Relaxed structures from a DFT study of Au on Al's site in GaAlAs2 (P-4m2)

They can include metastable forms and reference structures, such as a clean host or a free molecule. Learned potentials proposed many of the starting structures, and made any amorphous part.

A periodic cell (Al23As48AuGa24, charge -1, atomic moments summing to 0.6 μB), relaxed in r2SCAN:
96
Lattice="8.0284 0 -11.3381 4.0142 12.0426 -5.6691 8.0284 4.0142 11.3381" pbc="T T T"
Al 10.053 10.034 -14.175
As 10.042 8.024 -12.76
As 10.034 12.042 -12.768
As 14.052 11.977 -12.812
Ga 12.069 12.047 -11.382
Ga 8.021 3.975 -11.299
Ga 8.041 8.014 -11.324
Ga 12.047 8.019 -11.329
Ga 8.037 12.04 -11.337
As 16.049 14.042 -9.952
As 7.931 1.969 -9.907
As 8.041 6.007 -9.904
As 12.03 6.013 -9.913
As 8.029 10.032 -9.914
As 12.046 10.04 -9.931
Au 10.02 2.039 -8.535
Al 6.031 6.014 -8.498
Al 10.04 6.054 -8.469
Al 6.025 10.05 -8.487
Al 14.05 10.034 -8.514
Al 10.048 10.06 -8.515
As 6.031 4.006 -7.087
As 10.047 4.085 -7.084
As 6.024 8.027 -7.092
As 14.049 8.027 -7.093
As 10.038 8.078 -7.092
As 6.024 12.048 -7.067
As 14.056 12.042 -7.102
As 10.045 12.055 -7.112
Ga 4.023 4.009 -5.671
Ga 8.066 4.041 -5.685
Ga 12.02 4.037 -5.682
Ga 4.014 8.021 -5.669
Ga 8.035 8.035 -5.667
Ga 12.038 8.031 -5.666
Ga 16.061 12.039 -5.673
Ga 8.055 12.066 -5.656
Ga 12.045 12.052 -5.685
As 8.036 2.009 -4.281
As 4.018 10.025 -4.263
As 8.032 10.038 -4.26
As 12.045 10.044 -4.256
As 12.098 14.048 -4.256
As 16.082 14.048 -4.258
As 4.016 2.001 -4.246
As 4.008 6.009 -4.244
As 8.016 6.033 -4.239
As 12.056 6.031 -4.235
As 16.062 10.031 -4.243
Al 6.039 2.012 -2.853
Al 10.036 2.004 -2.861
Al 6.025 9.994 -2.852
Al 2.015 2.007 -2.816
Al 2.01 6.002 -2.813
Al 6.019 6.008 -2.832
Al 10.032 6.03 -2.842
Al 14.053 6.033 -2.824
Al 10.034 10.044 -2.842
Al 14.048 10.044 -2.835
Al 10.095 14.053 -2.844
Al 14.086 14.054 -2.835
As 14.039 4 -1.45
As 2.016 3.999 -1.387
As 6.018 4.007 -1.429
As 10.03 4.01 -1.442
As 6.011 8.002 -1.425
As 10.027 8.034 -1.426
As 14.055 8.04 -1.418
As 10.049 12.045 -1.424
As 14.063 12.047 -1.417
Ga 4.029 3.971 0.046
Ga 8.025 4.007 -0.015
Ga 12.038 4.015 -0.02
Ga 16.029 4.029 0.005
Ga 8.015 8.023 -0.005
Ga 12.036 8.026 -0.007
Ga 8.003 12.042 -0.049
Ga 12.049 12.041 0.006
As 4.107 1.975 1.447
As 8.003 6.011 1.412
As 11.989 6.014 1.41
As 8.029 10.034 1.408
As 12.048 10.027 1.424
As 12.048 14.05 1.426
Al 6.005 6.014 2.836
Al 10.002 6.019 2.83
Al 13.995 6.021 2.817
Al 10.033 10.03 2.83
Al 10.017 14.042 2.81
As 10.035 8.022 4.249
As 10.038 12.038 4.237
As 6.024 4.011 4.252
As 10.04 4.016 4.25
Ga 8.027 4.02 5.671
Ga 8.026 8.026 5.674
As 8.037 6.02 7.1

A periodic cell (Al11As24AuGa12, charge +2), relaxed in HSE06:
48
Lattice="-4.0142 -8.0284 -5.6691 4.0142 -8.0284 5.6691 -8.0284 4.0142 5.6691" pbc="T T T"
Al -6.176 -6.016 -2.813
As -2.001 -8.09 -1.469
As -6.033 -8.043 -1.457
As -2.019 -3.986 -1.464
As -2.009 -12.053 -1.408
As -6.065 -3.983 -1.417
Ga -4.034 -8.012 -0.052
Ga 0.001 -12.034 0.007
Ga -4.042 -4.052 -0.048
Ga -12.034 -4.004 0.008
Ga -8.05 -4.02 0.048
As -4.02 -10.03 1.389
As -0.05 -10.027 1.406
As -7.979 -6.051 1.418
As -4.009 -6.036 1.398
As -0.019 -6.033 1.41
As -3.924 -2.021 1.37
As 0.006 -2.023 1.369
As -0.146 -14.037 1.52
As -7.875 -2.006 1.524
Al -10.014 -6.078 2.736
Au -10.032 -2.013 2.7
Al -6.013 -10.02 2.832
Al -2.046 -10.006 2.828
Al -5.992 -6.045 2.848
Al -2.018 -6.028 2.825
Al -1.964 -2.029 2.811
Al -5.859 -2.036 2.853
As -5.981 -4.039 4.249
As -2.009 -4.022 4.224
As -5.984 -0.006 4.233
As -6.013 -12.009 4.28
As -6.014 -8.049 4.285
As -2.028 -8.028 4.265
As 1.994 -8.007 4.279
Ga -8.008 -3.992 5.61
Ga -0.021 -4.007 5.646
Ga -8.004 -0.049 5.598
Ga -4.022 -8.019 5.712
Ga -0.022 -8.02 5.667
Ga -3.986 -4.013 5.669
Ga -3.992 -0.029 5.664
As -4.016 -6.009 7.11
As -0.087 -6.006 7.076
As -4.005 -2.017 7.098
Al -6.048 -5.963 8.433
Al -2.038 -6.002 8.536
Al -6.024 -2.007 8.462

A periodic cell (Al11As24AuGa12, charge +1, net moment 3 μB), relaxed in HSE06:
48
Lattice="-4.0142 -8.0284 -5.6691 4.0142 -8.0284 5.6691 -8.0284 4.0142 5.6691" pbc="T T T"
Al -6.023 -6.022 -2.813
Au -1.997 -6.017 -2.795
As -2.014 -12.05 -1.417
As -2.015 -8.109 -1.373
As -6.023 -8.029 -1.42
As -6.02 -4.003 -1.419
As -2.012 -3.934 -1.367
Ga -4.035 -8.033 0.018
Ga -8.041 -4.041 -0.014
Ga -4.033 -4.009 0.017
As -0.031 -14.05 1.376
As -4.017 -10.048 1.426
As -0.005 -10.046 1.432
As -8.027 -6.028 1.414
As -4.013 -6.02 1.423
As -0.001 -6.025 1.425
As -7.991 -2.006 1.373
As -4.024 -1.992 1.431
As -0.013 -1.998 1.427
Al -6.025 -10.032 2.831
Al -2.015 -10.029 2.837
Al -10.034 -6.044 2.806
Al -6.023 -6.016 2.827
Al -2.006 -6.012 2.832
Al -2.014 -2.006 2.844
Al -6.024 -2.01 2.866
As -6.022 -12.043 4.233
As -6.017 -8.023 4.234
As -2.003 -8.023 4.241
As -2.009 -4.013 4.244
As -6.022 0.01 4.247
As 1.998 -8.018 4.256
As -6.023 -4.023 4.251
Ga -8.016 -8.001 5.645
Ga -8.019 3.987 5.644
Ga -4.017 -8.002 5.651
Ga -0.007 -8.026 5.672
Ga -8.019 -4.017 5.673
Ga -4.01 -4.009 5.666
Ga -0.006 -4.013 5.666
Ga -8.01 -0.004 5.677
Ga -4.015 -0.008 5.664
As -4.004 -6.016 7.085
As 0.008 -6.019 7.084
As -4.012 -2.008 7.087
Al -6.013 -5.997 8.479
Al -1.999 -6.023 8.498
Al -6.016 -2.005 8.486

A periodic cell (Al11As24AuGa12, net moment 2 μB), relaxed in HSE06:
48
Lattice="-4.0142 -8.0284 -5.6691 4.0142 -8.0284 5.6691 -8.0284 4.0142 5.6691" pbc="T T T"
Al -6.096 -6.02 -2.845
As -2.024 -12.039 -1.43
As -1.994 -8.058 -1.406
As -6.022 -8.024 -1.432
As -6.029 -4.01 -1.428
As -1.997 -3.99 -1.401
Ga -0.025 -12.049 0.005
Ga -8.014 -8.029 0.006
Ga -4.011 -8.025 -0.011
Ga -8.021 -4.003 0.023
Ga -4.014 -4.024 -0.015
As -0.12 -14.046 1.418
As -4.025 -10.039 1.418
As -0.022 -10.045 1.421
As -8.005 -6.023 1.427
As -4.013 -6.026 1.42
As 0 -6.024 1.415
As -7.906 -2.009 1.446
As -3.962 -2.003 1.408
As 0.016 -1.997 1.413
Au -10.05 -2.006 2.732
Al -2.023 -10.03 2.836
Al 1.985 -10.033 2.819
Al -10.021 -6.021 2.811
Al -2.003 -6.017 2.827
Al -5.938 -2.011 2.844
Al -1.977 -2.002 2.831
Al -6.021 -10.03 2.851
Al -6.008 -6.032 2.853
As -2.014 -8.023 4.242
As 1.988 -8.025 4.245
As -2.012 -4.011 4.237
As -6.002 0.003 4.25
As -6.025 -12.029 4.273
As -6.021 -8.037 4.277
As -6.004 -4.02 4.251
Ga -4.006 -8.038 5.698
Ga -0.014 -8.022 5.671
Ga 3.994 -8.014 5.674
Ga -8.021 -4.015 5.657
Ga -4.007 -4.016 5.678
Ga -0.015 -4.012 5.663
Ga -8.014 -0.004 5.659
As -4.026 -6.02 7.104
As -0.061 -6.015 7.088
As -4.009 -2.008 7.098
Al -2.035 -6.01 8.527
Al -6.026 -2.006 8.489

A periodic cell (Al11As24AuGa12, charge -1, net moment 1 μB), relaxed in HSE06:
48
Lattice="-4.0142 -8.0284 -5.6691 4.0142 -8.0284 5.6691 -8.0284 4.0142 5.6691" pbc="T T T"
Al -6.022 -6.024 -2.876
Al -2.001 -9.959 -2.822
As -2.034 -12.01 -1.45
As -6.02 -8.005 -1.408
As -5.992 -4.03 -1.442
As -2.008 -8.009 -1.33
As -1.998 -4.014 -1.334
Ga -0.038 -12.072 -0.016
Ga -8.032 -8.001 0.01
Ga -4.013 -8.031 0.034
Ga -0.007 -8.044 0.034
Ga -7.987 -3.971 -0.012
Ga -4.005 -3.996 0.025
Ga 0.004 -3.984 0.032
As -0.063 -14.054 1.371
As 0.001 -10.075 1.422
As -4.026 -10.049 1.447
As -8.025 -5.984 1.427
As -4.024 -6.011 1.449
As 0.009 -6.01 1.429
As -7.96 -1.99 1.385
As -3.99 -1.977 1.443
As 0.012 -1.964 1.44
Al 1.999 -10.098 2.834
Al -1.997 -10.045 2.835
Al -1.998 -5.999 2.83
Al 2.001 -6.013 2.833
Au -10.042 -2.001 2.789
Al -6.016 -1.986 2.818
Al -6.028 -10.038 2.856
Al -6.029 -6.012 2.857
Al -1.99 -1.979 2.851
As 1.997 -8.052 4.214
As -1.989 -8.014 4.213
As -6.022 -12.046 4.258
As -6.03 -8.026 4.253
As -6.038 -3.994 4.251
As -2.02 -3.998 4.252
As -6.028 0.015 4.255
Ga -3.986 -8.05 5.647
Ga 0.005 -8.024 5.66
Ga 3.988 -8.008 5.654
Ga -4.035 -4.008 5.679
Ga -0.009 -4.008 5.671
As -4.027 -6.035 7.081
As -0.031 -6.021 7.089
As -4.015 -1.995 7.099
Al -2.031 -6.013 8.505

A periodic cell (Al11As24AuGa12, charge -2), relaxed in HSE06:
48
Lattice="-4.0142 -8.0284 -5.6691 4.0142 -8.0284 5.6691 -8.0284 4.0142 5.6691" pbc="T T T"
Al -5.986 -6.031 -2.872
Al -1.992 -9.998 -2.775
As -2.023 -12.047 -1.445
As -1.988 -8.052 -1.368
As -5.994 -8.014 -1.399
As -5.968 -4.04 -1.433
As -1.972 -3.982 -1.37
Ga -4.005 -12.052 0.017
Ga -0.03 -12.096 0.004
Ga -3.958 -8.058 0.022
Ga -0.024 -8.069 0.024
Ga -8.017 -8.005 0.008
Ga -7.968 -3.985 0.003
Ga -3.949 -3.982 0.006
Ga -0.013 -3.964 0.031
As -0.024 -14.068 1.382
As 0.024 -10.085 1.435
As -8.018 -6.003 1.443
As -3.997 -6.016 1.426
As 0.019 -6.014 1.406
As -7.954 -2.007 1.386
As -4.016 -10.061 1.462
As -3.98 -1.984 1.459
As 0.037 -1.97 1.46
Al -1.978 -10.059 2.841
Al -6.001 -6.024 2.846
Al -1.978 -6.009 2.821
Al 2.002 -6.021 2.831
Au -10.011 -1.999 2.813
Al -6.014 -1.99 2.821
Al -6.019 -10.052 2.87
Al 2.003 -10.073 2.88
Al -1.97 -1.981 2.856
As -1.978 -8.018 4.216
As 2.003 -8.031 4.214
As -6.015 -12.058 4.272
As -6.014 -8.031 4.26
As -6.029 -4.007 4.25
As -2.001 -4.009 4.254
As -6.024 0.007 4.263
Ga -3.97 -8.065 5.671
Ga 0.017 -8.032 5.669
Ga 3.987 -8.007 5.675
Ga -4.022 -4.022 5.679
As -4.025 -6.036 7.095
As -0.015 -6.034 7.106
As -4.003 -2.003 7.099
Al -2.023 -6.021 8.514

A periodic cell (Al11As24AuGa12, charge +2, net moment 2 μB), relaxed in HSE06:
48
Lattice="-4.0142 -8.0284 -5.6691 4.0142 -8.0284 5.6691 -8.0284 4.0142 5.6691" pbc="T T T"
Al -6.02 -6.024 -2.819
Au -1.993 -6.016 -2.796
As -2.013 -12.038 -1.413
As -6.025 -8.027 -1.419
As -6.023 -4.002 -1.42
As -2.01 -8.082 -1.346
As -2.023 -3.962 -1.338
Ga -4.047 -8.022 0.021
Ga -8.047 -4.049 -0.035
Ga -4.053 -4.013 0.027
As -0.019 -14.044 1.381
As -4.012 -10.048 1.421
As -0.006 -10.049 1.434
As -8.024 -6.025 1.412
As -4.016 -6.02 1.44
As -0.003 -6.021 1.443
As -8.005 -2.013 1.378
As -4.028 -1.988 1.437
As -0.019 -1.991 1.428
Al -6.024 -10.028 2.816
Al -2.015 -10.026 2.834
Al -10.033 -6.024 2.788
Al -6.029 -6.013 2.831
Al -2.009 -6.012 2.842
Al -2.018 -2.009 2.845
Al -6.03 -2.013 2.865
As -6.021 -12.042 4.222
As -6.017 -8.028 4.232
As -2.003 -8.029 4.249
As -2.009 -4.012 4.249
As -6.022 0.011 4.249
As 2.003 -8.027 4.263
As -6.022 -4.022 4.258
Ga -8.013 -7.989 5.63
Ga -4.022 -8.001 5.637
Ga -0.003 -8.029 5.668
Ga -8.002 -4.006 5.685
Ga -4.008 -4.012 5.663
Ga -0.006 -4.011 5.66
Ga -8.001 -0.01 5.678
Ga -4.017 -0.012 5.658
As -4.001 -6.025 7.086
As 0.015 -6.019 7.082
As -4.013 -2.011 7.085
Al -6.009 -6.017 8.465
Al -1.994 -6.029 8.488
Al -6.011 -2.004 8.48
Ga -3.994 -4.046 11.3

A periodic cell (Al11As24AuGa12, charge +1, net moment 1 μB), relaxed in HSE06:
48
Lattice="-4.0142 -8.0284 -5.6691 4.0142 -8.0284 5.6691 -8.0284 4.0142 5.6691" pbc="T T T"
Al -6.1 -6.021 -2.851
As -2.03 -12.017 -1.438
As -6.021 -8.022 -1.435
As -1.972 -8.023 -1.371
As -6.034 -4.009 -1.428
As -1.999 -4.021 -1.369
Ga -0.027 -12.044 -0.027
Ga -8.014 -8.035 0.002
Ga -4.023 -8.012 -0.007
Ga -8.029 -4.011 0.015
Ga -4.038 -4.034 -0.002
As -0.113 -14.028 1.425
As -0.028 -10.062 1.416
As -4.02 -10.037 1.414
As -8 -6.022 1.424
As -4.02 -6.026 1.433
As 0.003 -6.025 1.44
As -3.958 -2.001 1.41
As 0.008 -1.98 1.403
As -7.93 -2.008 1.468
Au -10.071 -2.006 2.745
Al -6.02 -10.028 2.84
Al -2.025 -10.026 2.834
Al -10.018 -5.99 2.784
Al -2.011 -6.016 2.837
Al -5.941 -2.018 2.845
Al -1.976 -2.008 2.835
Al -6.013 -6.029 2.86
As -2.017 -8.027 4.246
As 1.992 -8.048 4.248
As -2.013 -4.012 4.241
As -6.001 0.002 4.249
As -6.016 -12.03 4.264
As -6.023 -8.041 4.269
As -6 -4.019 4.258
Ga -4.016 -8.037 5.683
Ga -0.015 -8.026 5.663
Ga -7.991 -4.009 5.681
Ga -4.003 -4.013 5.678
Ga -0.016 -4.008 5.659
Ga -7.995 -0.018 5.668
As -4.019 -6.027 7.097
As -0.06 -6.015 7.082
As -4.008 -2.008 7.099
Al -6.036 -6.048 8.456
Al -2.032 -6.015 8.519
Al -6.016 -2.005 8.491
Ga -4.021 -3.995 11.321

A periodic cell (Al11As24AuGa12, charge +2), relaxed in DD-RSH-CAM:
48
Lattice="-4.0142 -8.0284 -5.6691 4.0142 -8.0284 5.6691 -8.0284 4.0142 5.6691" pbc="T T T"
Al -6.184 -6.016 -2.814
As -2.002 -8.101 -1.475
As -6.031 -8.043 -1.462
As -2.019 -3.976 -1.469
As -2.007 -12.054 -1.414
As -6.069 -3.982 -1.424
Ga -4.032 -8.014 -0.052
Ga -4.043 -4.052 -0.051
Ga 0.001 -12.038 0.009
Ga -8.049 -4.019 0.05
As -4.021 -10.032 1.397
As -0.05 -10.026 1.409
As -7.976 -6.053 1.425
As -4.01 -6.035 1.402
As -0.019 -6.036 1.418
As -3.917 -2.024 1.375
As 0.009 -2.022 1.37
As -0.156 -14.037 1.528
As -7.864 -2.005 1.526
Al -10.014 -6.083 2.735
Au -10.029 -2.013 2.702
Al -6.014 -10.02 2.832
Al -2.045 -10.005 2.828
Al -5.99 -6.045 2.85
Al -2.02 -6.028 2.825
Al -1.958 -2.028 2.811
Al -5.853 -2.037 2.853
As -5.979 -4.04 4.245
As -2.01 -4.022 4.218
As -5.986 -0.007 4.228
As -6.012 -12.008 4.276
As -6.016 -8.049 4.281
As -2.027 -8.028 4.26
As 1.993 -8.003 4.274
Ga -8.01 -3.992 5.608
Ga -0.021 -4.005 5.643
Ga -8.006 -0.051 5.598
Ga -8.021 -12.027 5.677
Ga -4.022 -8.02 5.712
Ga -0.022 -8.021 5.668
Ga -3.985 -4.016 5.67
Ga -3.992 -0.028 5.662
As -4.017 -6.011 7.119
As -0.094 -6.003 7.078
As -4.005 -2.016 7.102
Al -6.051 -5.959 8.434
Al -2.04 -6.001 8.539
Al -6.023 -2.007 8.461

A periodic cell (Al11As24AuGa12, charge +1, net moment 3 μB), relaxed in DD-RSH-CAM:
48
Lattice="-4.0142 -8.0284 -5.6691 4.0142 -8.0284 5.6691 -8.0284 4.0142 5.6691" pbc="T T T"
Al -6.031 -6.023 -2.81
Au -1.997 -6.017 -2.8
As -2.009 -12.049 -1.42
As -2.015 -8.117 -1.375
As -6.022 -8.029 -1.428
As -6.025 -4.004 -1.426
As -2.011 -3.929 -1.368
Ga -4.039 -8.034 0.019
Ga -8.047 -4.043 -0.013
Ga -4.038 -4.01 0.018
As -0.044 -14.053 1.382
As -4.018 -10.049 1.437
As -0.005 -10.044 1.438
As -8.022 -6.029 1.424
As -4.01 -6.02 1.425
As -0.001 -6.024 1.432
As -7.98 -2 1.369
As -4.024 -1.995 1.441
As -0.01 -1.993 1.432
Al -6.031 -10.034 2.829
Al -2.014 -10.028 2.839
Al -10.032 -6.045 2.803
Al -6.017 -6.014 2.83
Al -2.007 -6.012 2.835
Al -2.01 -2.007 2.843
Al -6.025 -2.008 2.868
As -6.02 -12.045 4.223
As -6.022 -8.025 4.222
As -2.001 -8.023 4.235
As 2 -8.019 4.25
As -6.02 -4.021 4.246
As -2.009 -4.012 4.236
As -6.024 0.01 4.243
Ga -8.011 -8 5.649
Ga -4.022 -7.995 5.644
Ga -8.014 3.986 5.642
Ga -0.006 -8.029 5.673
Ga -8.016 -4.014 5.676
Ga -4.008 -4.013 5.668
Ga -0.006 -4.009 5.667
Ga -8.009 -0.003 5.68
Ga -4.014 -0.005 5.665
As -4.004 -6.02 7.095
As 0.007 -6.019 7.085
As -4.017 -2.007 7.088
Al -6.014 -5.998 8.478
Al -1.998 -6.025 8.497
Al -6.016 -2.005 8.49

A periodic cell (Al11As24AuGa12, net moment 2 μB), relaxed in DD-RSH-CAM:
48
Lattice="-4.0142 -8.0284 -5.6691 4.0142 -8.0284 5.6691 -8.0284 4.0142 5.6691" pbc="T T T"
Al -6.107 -6.023 -2.846
As -2.023 -12.033 -1.441
As -1.993 -8.065 -1.407
As -6.02 -8.025 -1.437
As -6.031 -4.014 -1.44
As -1.998 -3.986 -1.404
Ga -0.021 -16.033 0
Ga -0.028 -12.062 0.003
Ga -8.016 -8.03 0.005
Ga -4.014 -8.022 -0.008
Ga -8.015 -4.001 0.029
Ga -4.02 -4.02 -0.015
As -0.131 -14.049 1.433
As -0.023 -10.052 1.417
As -4.026 -10.038 1.428
As -8 -6.026 1.434
As -4.016 -6.019 1.422
As 0.001 -6.022 1.425
As -3.951 -2.006 1.418
As 0.021 -1.987 1.408
As -7.9 -2.004 1.454
Au -10.051 -2.008 2.723
Al -2.02 -10.029 2.835
Al 1.981 -10.037 2.813
Al -10.02 -6.017 2.804
Al -2.006 -6.016 2.828
Al -5.933 -2.01 2.844
Al -1.966 -2.004 2.832
Al -6.024 -10.034 2.854
Al -6.005 -6.031 2.858
As -2.011 -8.021 4.234
As 1.987 -8.031 4.234
As -6.002 -4.017 4.248
As -2.012 -4.011 4.232
As -6.008 0.001 4.245
As -6.017 -12.03 4.273
As -6.026 -8.038 4.27
Ga -4.006 -8.039 5.693
Ga -0.012 -8.026 5.67
Ga -8.018 -4.013 5.664
Ga -4.005 -4.019 5.681
Ga -0.012 -4.01 5.665
Ga -8.016 -0.002 5.662
As -4.029 -6.026 7.11
As -0.073 -6.015 7.091
As -4.009 -2.007 7.102
Al -2.041 -6.008 8.531
Al -6.023 -2.005 8.494

A periodic cell (Al11As24AuGa12, charge -1, net moment 1 μB), relaxed in DD-RSH-CAM:
48
Lattice="-4.0142 -8.0284 -5.6691 4.0142 -8.0284 5.6691 -8.0284 4.0142 5.6691" pbc="T T T"
Al -6.026 -6.029 -2.883
Al -2 -9.949 -2.818
As -2.033 -12.003 -1.461
As -5.995 -4.037 -1.458
As -6.011 -8.004 -1.412
As -2.008 -8.005 -1.325
As -2 -4.018 -1.328
Ga -0.039 -12.075 -0.02
Ga -8.034 -7.998 0.001
Ga -4.011 -8.036 0.044
Ga -0.001 -8.041 0.034
Ga -7.982 -3.977 -0.011
Ga -4.016 -3.987 0.026
Ga 0.007 -3.981 0.035
As -0.068 -14.053 1.377
As 0.004 -10.075 1.421
As -8.024 -5.99 1.436
As -4.028 -6.004 1.446
As 0.016 -6.01 1.435
As -7.963 -1.993 1.385
As 0.021 -1.951 1.439
As -4.031 -10.056 1.463
As -3.983 -1.978 1.463
Al 1.994 -10.109 2.839
Al -1.992 -10.043 2.834
Al -1.998 -5.996 2.823
Al 2.006 -6.014 2.84
Au -10.044 -2.002 2.791
Al -6.021 -1.986 2.811
Al -6.038 -10.04 2.86
Al -6.027 -6.012 2.86
Al -1.977 -1.979 2.852
As 1.989 -8.059 4.205
As -1.986 -8.008 4.201
As -6.035 -3.99 4.243
As -2.02 -3.999 4.245
As -6.034 0.012 4.245
As -6.014 -12.047 4.257
As -6.027 -8.026 4.252
Ga -3.979 -8.051 5.649
Ga 3.987 -7.998 5.645
Ga 0 -8.029 5.664
Ga -4.033 -4.013 5.679
Ga -0.007 -4.009 5.671
As -4.034 -6.039 7.092
As -0.039 -6.021 7.093
As -4.019 -1.99 7.094
Al -2.035 -6.013 8.507

A periodic cell (Al11As24AuGa12, charge -2), relaxed in DD-RSH-CAM:
48
Lattice="-4.0142 -8.0284 -5.6691 4.0142 -8.0284 5.6691 -8.0284 4.0142 5.6691" pbc="T T T"
Al -5.991 -6.038 -2.884
Al -1.984 -9.997 -2.767
As -2.016 -12.046 -1.452
As -1.993 -8.054 -1.371
As -5.987 -8.012 -1.402
As -5.968 -4.051 -1.448
As -1.974 -3.986 -1.371
Ga -0.03 -12.094 0.009
Ga -4.004 -12.05 0.012
Ga -3.957 -8.061 0.027
Ga -0.026 -8.073 0.018
Ga -8.018 -8.003 0.003
Ga -7.959 -3.983 0.005
Ga -3.954 -3.976 0.007
Ga -0.02 -3.958 0.034
As -0.029 -14.073 1.383
As 0.03 -10.081 1.442
As -8.017 -6.005 1.447
As -4.001 -6.013 1.427
As 0.024 -6.019 1.404
As -7.951 -2.001 1.387
As -4.022 -10.066 1.476
As -3.976 -1.987 1.477
As 0.054 -1.959 1.464
Al -1.975 -10.059 2.843
Al -6.001 -6.023 2.849
Al -1.976 -6.006 2.814
Al 2.004 -6.019 2.832
Au -10.014 -2.002 2.811
Al -6.016 -1.988 2.819
Al -6.026 -10.055 2.876
Al 2.002 -10.077 2.891
Al -1.957 -1.979 2.853
As -1.971 -8.013 4.205
As 1.993 -8.029 4.203
As -6.027 -4.003 4.246
As -2.004 -4.007 4.245
As -6.007 -12.06 4.276
As -6.017 -8.031 4.259
As -6.033 0.005 4.262
Ga -3.965 -8.061 5.665
Ga 0.016 -8.034 5.676
Ga 3.981 -8.006 5.666
Ga -4.021 -4.029 5.68
As -4.032 -6.043 7.107
As -0.026 -6.027 7.111
As -4.004 -2.002 7.096
Al -2.028 -6.021 8.519

A periodic cell (Al11As24AuGa12, charge +2, net moment 2 μB), relaxed in DD-RSH-CAM:
48
Lattice="-4.0142 -8.0284 -5.6691 4.0142 -8.0284 5.6691 -8.0284 4.0142 5.6691" pbc="T T T"
Al -6.032 -6.023 -2.817
Au -1.992 -6.015 -2.797
As -2.007 -12.033 -1.415
As -6.024 -8.027 -1.429
As -6.025 -4.003 -1.427
As -2.013 -8.091 -1.349
As -2.022 -3.953 -1.335
Ga -4.053 -8.026 0.022
Ga -8.049 -4.052 -0.032
Ga -4.059 -4.012 0.031
As -0.033 -14.047 1.391
As -4.013 -10.051 1.434
As -0.011 -10.048 1.44
As -8.018 -6.029 1.419
As -4.017 -6.021 1.44
As -7.992 -2.009 1.378
As -4.024 -1.987 1.449
As -0.02 -1.986 1.43
As -0.001 -6.025 1.453
Al -6.029 -10.03 2.817
Al -2.017 -10.023 2.838
Al -10.031 -6.023 2.779
Al -6.025 -6.012 2.833
Al -2.012 -6.011 2.841
Al -2.013 -2.011 2.847
Al -6.028 -2.014 2.867
As -6.015 -12.044 4.213
As -6.019 -8.03 4.22
As -2.004 -8.025 4.241
As -2.011 -4.014 4.242
As -6.022 0.012 4.241
As 2.001 -8.034 4.258
As -6.018 -4.023 4.252
Ga -8.005 -7.989 5.633
Ga -4.026 -7.995 5.633
Ga -0.008 -8.031 5.667
Ga -7.999 -4.004 5.684
Ga -4.008 -4.011 5.665
Ga -0.007 -4.007 5.659
Ga -7.996 -0.013 5.682
Ga -4.015 -0.011 5.657
As -3.998 -6.026 7.092
As 0.011 -6.018 7.08
As -4.017 -2.007 7.09
Al -6.009 -6.021 8.457
Al -1.992 -6.029 8.487
Al -6.008 -2.004 8.486
Ga -3.988 -4.045 11.295

A periodic cell (Al11As24AuGa12, charge +1, net moment 1 μB), relaxed in DD-RSH-CAM:
48
Lattice="-4.0142 -8.0284 -5.6691 4.0142 -8.0284 5.6691 -8.0284 4.0142 5.6691" pbc="T T T"
Al -6.108 -6.022 -2.854
As -2.028 -12.019 -1.444
As -6.019 -8.021 -1.44
As -1.974 -8.037 -1.374
As -6.037 -4.009 -1.437
As -2.001 -4.007 -1.371
Ga -0.029 -12.049 -0.026
Ga -8.013 -8.034 -0.001
Ga -4.023 -8.015 -0.006
Ga -8.027 -4.012 0.016
Ga -4.041 -4.032 -0.004
As -0.119 -14.028 1.435
As -0.029 -10.062 1.419
As -4.021 -10.04 1.423
As -7.998 -6.024 1.431
As -4.021 -6.024 1.437
As 0.002 -6.027 1.448
As -3.953 -2.002 1.418
As 0.01 -1.977 1.404
As -7.92 -2.006 1.469
Al -6.021 -10.028 2.841
Al -2.024 -10.025 2.833
Al -10.019 -5.995 2.783
Al -2.013 -6.016 2.836
Au -10.065 -2.006 2.751
Al -5.936 -2.019 2.845
Al -1.971 -2.007 2.836
Al -6.012 -6.029 2.862
As -2.015 -8.026 4.24
As 1.99 -8.046 4.242
As -2.014 -4.012 4.235
As -6.002 0.001 4.243
As -6.015 -12.03 4.26
As -6.025 -8.041 4.265
As -5.997 -4.019 4.254
Ga -8.035 -12.018 5.651
Ga -4.016 -8.037 5.682
Ga -0.014 -8.027 5.664
Ga -7.991 -4.009 5.68
Ga -4.002 -4.015 5.679
Ga -0.015 -4.006 5.656
Ga -7.995 -0.019 5.668
As -4.021 -6.029 7.105
As -0.067 -6.013 7.083
As -4.008 -2.006 7.102
Al -6.04 -6.044 8.456
Al -2.034 -6.015 8.521
Al -6.014 -2.005 8.49
